Relaxed surfaces of KNi9Ge4 (I4/mcm)

Miller indices refer to the conventional cell with roughly a = 8.1 Å, c = 11.8 Å. A slab's termination, or an adsorbate's site, needn't be the most stable one. Unless it was free, the lattice is the bulk crystal's, which may come from another functional.

A (110) slab with H added as an adsorbate (16 Ge, 1 H, 4 K and 36 Ni atoms), relaxed in RPBE with the first 37 atoms held:
57
Lattice="8.291 0 0 -0.4081 8.2809 0 0 0 26.993" pbc="T T F"
K 6.116 2.07 6.062
Ge 7.029 5.208 7.448
Ge 4.795 7.213 7.448
Ni 1.069 1.125 7.503
Ni 2.872 3.015 7.503
Ni 4.546 4.763 8.039
Ni 7.278 7.658 8.039
Ni 3.509 0.615 8.087
Ni 0.433 3.526 8.087
Ge 2.275 4.558 9.346
Ge 1.258 7.863 9.346
Ni 5.72 0.432 9.368
Ge 7.799 1.642 9.363
Ge 4.434 2.499 9.363
Ni 6.512 3.708 9.368
Ni 0.155 5.736 9.378
Ni 5.912 6.211 9.431
Ni 3.379 6.686 9.378
Ni 1.971 2.07 9.468
Ni 4.463 4.686 10.64
Ni 7.362 7.735 10.64
Ni 3.539 0.576 10.783
Ni 0.403 3.564 10.783
Ge 6.98 5.196 11.376
Ge 4.845 7.225 11.376
Ni 1.073 1.127 11.513
Ni 2.868 3.014 11.513
K 6.116 2.07 12.246
K 1.767 6.211 12.247
Ni 5.015 5.267 12.98
Ni 6.81 7.154 12.98
Ge 3.038 1.056 13.117
Ge 0.903 3.085 13.117
Ni 7.48 4.717 13.71
Ni 4.344 7.705 13.71
Ni 0.521 0.546 13.853
Ni 3.42 3.595 13.853
Ni 5.929 6.233 15.031
Ge 6.633 0.417 15.149
Ni 4.516 1.603 15.099
Ni 1.963 2.063 15.083
Ni 7.733 2.54 15.1
Ge 5.612 3.731 15.131
Ni 1.376 4.584 15.11
Ge 3.454 5.791 15.118
Ge 0.082 6.645 15.111
Ni 2.159 7.854 15.112
Ni 3.343 3.53 16.445
Ni 7.443 4.752 16.389
Ni 4.374 7.662 16.397
Ni 0.634 0.657 16.569
Ge 3.126 1.078 17.025
Ge 0.858 3.113 17.028
Ni 5.021 5.276 16.976
Ni 6.858 7.186 17.013
H 7.842 8.187 17.884
K 1.698 6.275 18.443

A (110) slab with H added as an adsorbate (16 Ge, 1 H, 4 K and 36 Ni atoms), relaxed in RPBE with the first 37 atoms held:
57
Lattice="8.291 0 0 -0.4081 8.2809 0 0 0 26.993" pbc="T T F"
K 6.116 2.07 6.062
Ge 7.029 5.208 7.448
Ge 4.795 7.213 7.448
Ni 1.069 1.125 7.503
Ni 2.872 3.015 7.503
Ni 4.546 4.763 8.039
Ni 7.278 7.658 8.039
Ni 3.509 0.615 8.087
Ni 0.433 3.526 8.087
Ge 2.275 4.558 9.346
Ge 1.258 7.863 9.346
Ni 5.72 0.432 9.368
Ge 7.799 1.642 9.363
Ge 4.434 2.499 9.363
Ni 6.512 3.708 9.368
Ni 0.155 5.736 9.378
Ni 5.912 6.211 9.431
Ni 3.379 6.686 9.378
Ni 1.971 2.07 9.468
Ni 4.463 4.686 10.64
Ni 7.362 7.735 10.64
Ni 3.539 0.576 10.783
Ni 0.403 3.564 10.783
Ge 6.98 5.196 11.376
Ge 4.845 7.225 11.376
Ni 1.073 1.127 11.513
Ni 2.868 3.014 11.513
K 6.116 2.07 12.246
K 1.767 6.211 12.247
Ni 5.015 5.267 12.98
Ni 6.81 7.154 12.98
Ge 3.038 1.056 13.117
Ge 0.903 3.085 13.117
Ni 7.48 4.717 13.71
Ni 4.344 7.705 13.71
Ni 0.521 0.546 13.853
Ni 3.42 3.595 13.853
Ni 5.922 6.205 15.016
Ge 6.619 0.413 15.134
Ni 4.497 1.585 15.11
Ni 1.963 2.076 15.055
Ni 7.72 2.541 15.112
Ni 1.377 4.582 15.122
Ge 3.454 5.789 15.112
Ni 2.174 7.856 15.118
Ge 5.601 3.716 15.215
Ge 0.088 6.648 15.179
Ni 0.604 0.604 16.441
Ni 3.353 3.519 16.438
Ni 7.468 4.744 16.396
Ni 4.353 7.689 16.453
Ge 3.065 1.088 17.043
Ge 0.861 3.067 17.036
Ni 4.974 5.306 17.011
Ni 6.777 7.186 17.016
H 5.196 6.872 17.722
K 1.775 6.215 18.43

A (001) slab (16 Ge, 4 K and 36 Ni atoms), relaxed in RPBE:
56
Lattice="8.0844 0 0 0 8.0844 0 0 0 27.5703" pbc="T T F"
K 0 0 7.315
Ni 4.99 0.891 8.812
Ni 0.891 3.094 8.812
Ni 7.193 4.99 8.812
Ni 3.094 7.193 8.812
Ge 2.651 1.495 9.148
Ge 6.59 2.651 9.148
Ge 1.495 5.433 9.148
Ge 5.433 6.59 9.148
Ni 6.453 0.581 10.815
Ni 0.581 1.632 10.815
Ni 4.613 2.401 10.792
Ni 2.401 3.472 10.792
Ni 5.683 4.613 10.792
Ni 3.472 5.683 10.792
Ni 7.503 6.453 10.815
Ni 1.632 7.503 10.815
Ni 4.042 0 10.857
Ni 0 4.042 10.857
Ge 2.635 1.403 12.226
Ge 6.681 2.635 12.226
Ge 1.403 5.449 12.226
Ge 5.449 6.681 12.226
Ni 5.038 1 12.966
Ni 1 3.047 12.966
Ni 7.085 5.038 12.966
Ni 3.047 7.085 12.966
K 0 0 13.794
K 4.042 4.042 13.776
Ni 3.042 0.996 14.604
Ni 7.089 3.042 14.604
Ni 0.996 5.042 14.604
Ni 5.042 7.089 14.604
Ge 5.445 1.407 15.345
Ge 1.407 2.639 15.345
Ge 6.678 5.445 15.345
Ge 2.639 6.678 15.345
Ni 4.042 0 16.714
Ni 0 4.042 16.714
Ni 1.641 0.571 16.778
Ni 7.514 1.641 16.778
Ni 3.461 2.41 16.756
Ni 5.674 3.461 16.756
Ni 2.41 4.623 16.756
Ni 4.623 5.674 16.756
Ni 0.571 6.444 16.778
Ni 6.444 7.514 16.778
Ge 5.537 1.391 18.423
Ge 1.391 2.547 18.423
Ge 6.694 5.537 18.423
Ge 2.547 6.694 18.423
Ni 3.151 0.948 18.758
Ni 7.136 3.151 18.758
Ni 0.948 4.934 18.758
Ni 4.934 7.136 18.758
K 4.042 4.042 20.255

A (001) slab with H added as an adsorbate (16 Ge, 1 H, 4 K and 36 Ni atoms), relaxed in RPBE with the first 37 atoms held:
57
Lattice="8.0844 0 0 0 8.0844 0 0 0 27.5703" pbc="T T F"
K 0 0 6.065
Ni 4.99 0.891 7.562
Ni 0.891 3.094 7.562
Ni 7.193 4.99 7.562
Ni 3.094 7.193 7.562
Ge 2.651 1.495 7.898
Ge 6.59 2.651 7.898
Ge 1.495 5.433 7.898
Ge 5.433 6.59 7.898
Ni 4.613 2.401 9.542
Ni 2.401 3.472 9.542
Ni 5.683 4.613 9.542
Ni 3.472 5.683 9.542
Ni 4.042 0 9.607
Ni 6.453 0.581 9.565
Ni 0.581 1.632 9.565
Ni 0 4.042 9.607
Ni 7.503 6.453 9.565
Ni 1.632 7.503 9.565
Ge 2.635 1.403 10.976
Ge 6.681 2.635 10.976
Ge 1.403 5.449 10.976
Ge 5.449 6.681 10.976
Ni 5.038 1 11.716
Ni 1 3.047 11.716
Ni 7.085 5.038 11.716
Ni 3.047 7.085 11.716
K 0 0 12.544
K 4.042 4.042 12.526
Ni 3.042 0.996 13.354
Ni 7.089 3.042 13.354
Ni 0.996 5.042 13.354
Ni 5.042 7.089 13.354
Ge 5.445 1.407 14.095
Ge 1.407 2.639 14.095
Ge 6.678 5.445 14.095
Ge 2.639 6.678 14.095
H 0 0 15.533
Ni 4.042 0 15.474
Ni 1.665 0.583 15.537
Ni 7.501 1.665 15.537
Ni 3.456 2.411 15.517
Ni 5.673 3.456 15.517
Ni 0 4.042 15.474
Ni 2.411 4.628 15.517
Ni 4.628 5.673 15.517
Ni 0.583 6.42 15.537
Ni 6.42 7.501 15.537
Ge 5.513 1.409 17.187
Ge 1.409 2.571 17.187
Ge 6.676 5.513 17.187
Ge 2.571 6.676 17.187
Ni 3.147 0.947 17.528
Ni 7.138 3.147 17.528
Ni 0.947 4.937 17.528
Ni 4.937 7.138 17.528
K 4.042 4.042 19.052

A (001) slab with H added as an adsorbate (16 Ge, 1 H, 4 K and 36 Ni atoms), relaxed in RPBE with the first 37 atoms held:
57
Lattice="8.0844 0 0 0 8.0844 0 0 0 27.5703" pbc="T T F"
K 0 0 6.065
Ni 4.99 0.891 7.562
Ni 0.891 3.094 7.562
Ni 7.193 4.99 7.562
Ni 3.094 7.193 7.562
Ge 2.651 1.495 7.898
Ge 6.59 2.651 7.898
Ge 1.495 5.433 7.898
Ge 5.433 6.59 7.898
Ni 4.613 2.401 9.542
Ni 2.401 3.472 9.542
Ni 5.683 4.613 9.542
Ni 3.472 5.683 9.542
Ni 4.042 0 9.607
Ni 6.453 0.581 9.565
Ni 0.581 1.632 9.565
Ni 0 4.042 9.607
Ni 7.503 6.453 9.565
Ni 1.632 7.503 9.565
Ge 2.635 1.403 10.976
Ge 6.681 2.635 10.976
Ge 1.403 5.449 10.976
Ge 5.449 6.681 10.976
Ni 5.038 1 11.716
Ni 1 3.047 11.716
Ni 7.085 5.038 11.716
Ni 3.047 7.085 11.716
K 0 0 12.544
K 4.042 4.042 12.526
Ni 3.042 0.996 13.354
Ni 7.089 3.042 13.354
Ni 0.996 5.042 13.354
Ni 5.042 7.089 13.354
Ge 5.445 1.407 14.095
Ge 1.407 2.639 14.095
Ge 6.678 5.445 14.095
Ge 2.639 6.678 14.095
Ni 4.042 0 15.443
Ni 1.642 0.542 15.503
Ni 3.491 2.412 15.484
Ni 0 4.042 15.473
Ni 4.593 5.673 15.484
Ni 6.442 7.542 15.503
Ni 7.52 1.657 15.579
Ni 5.698 3.465 15.574
Ni 2.387 4.62 15.574
Ni 0.565 6.428 15.579
Ge 1.442 2.556 17.038
Ge 6.642 5.528 17.038
Ge 5.559 1.416 17.187
Ge 2.526 6.669 17.187
Ni 3.16 0.938 17.483
Ni 4.924 7.147 17.483
Ni 7.201 3.181 17.635
Ni 0.884 4.903 17.635
H 0 4.042 18.771
K 4.042 4.042 19.029

A (001) slab with H added as an adsorbate (16 Ge, 1 H, 4 K and 36 Ni atoms), relaxed in RPBE with the first 37 atoms held:
57
Lattice="8.0844 0 0 0 8.0844 0 0 0 27.5703" pbc="T T F"
K 0 0 6.065
Ni 4.99 0.891 7.562
Ni 0.891 3.094 7.562
Ni 7.193 4.99 7.562
Ni 3.094 7.193 7.562
Ge 2.651 1.495 7.898
Ge 6.59 2.651 7.898
Ge 1.495 5.433 7.898
Ge 5.433 6.59 7.898
Ni 4.613 2.401 9.542
Ni 2.401 3.472 9.542
Ni 5.683 4.613 9.542
Ni 3.472 5.683 9.542
Ni 4.042 0 9.607
Ni 6.453 0.581 9.565
Ni 0.581 1.632 9.565
Ni 0 4.042 9.607
Ni 7.503 6.453 9.565
Ni 1.632 7.503 9.565
Ge 2.635 1.403 10.976
Ge 6.681 2.635 10.976
Ge 1.403 5.449 10.976
Ge 5.449 6.681 10.976
Ni 5.038 1 11.716
Ni 1 3.047 11.716
Ni 7.085 5.038 11.716
Ni 3.047 7.085 11.716
K 0 0 12.544
K 4.042 4.042 12.526
Ni 3.042 0.996 13.354
Ni 7.089 3.042 13.354
Ni 0.996 5.042 13.354
Ni 5.042 7.089 13.354
Ge 5.445 1.407 14.095
Ge 1.407 2.639 14.095
Ge 6.678 5.445 14.095
Ge 2.639 6.678 14.095
Ni 4.036 0.007 15.499
Ni 7.531 1.636 15.506
Ni 3.47 2.406 15.509
Ni 5.676 3.474 15.509
Ni 8.082 4.047 15.451
Ni 2.411 4.612 15.501
Ni 4.617 5.682 15.507
Ni 0.561 6.447 15.52
Ni 6.437 7.511 15.528
Ni 1.653 0.568 15.554
Ge 5.537 1.386 17.097
Ge 1.424 2.541 17.138
Ge 2.554 6.707 17.129
Ge 6.681 5.508 17.169
Ni 7.163 3.124 17.488
Ni 0.952 4.934 17.487
Ni 4.951 7.118 17.53
Ni 3.167 0.969 17.632
H 3.099 1.27 19.114
K 4.021 3.945 19.061
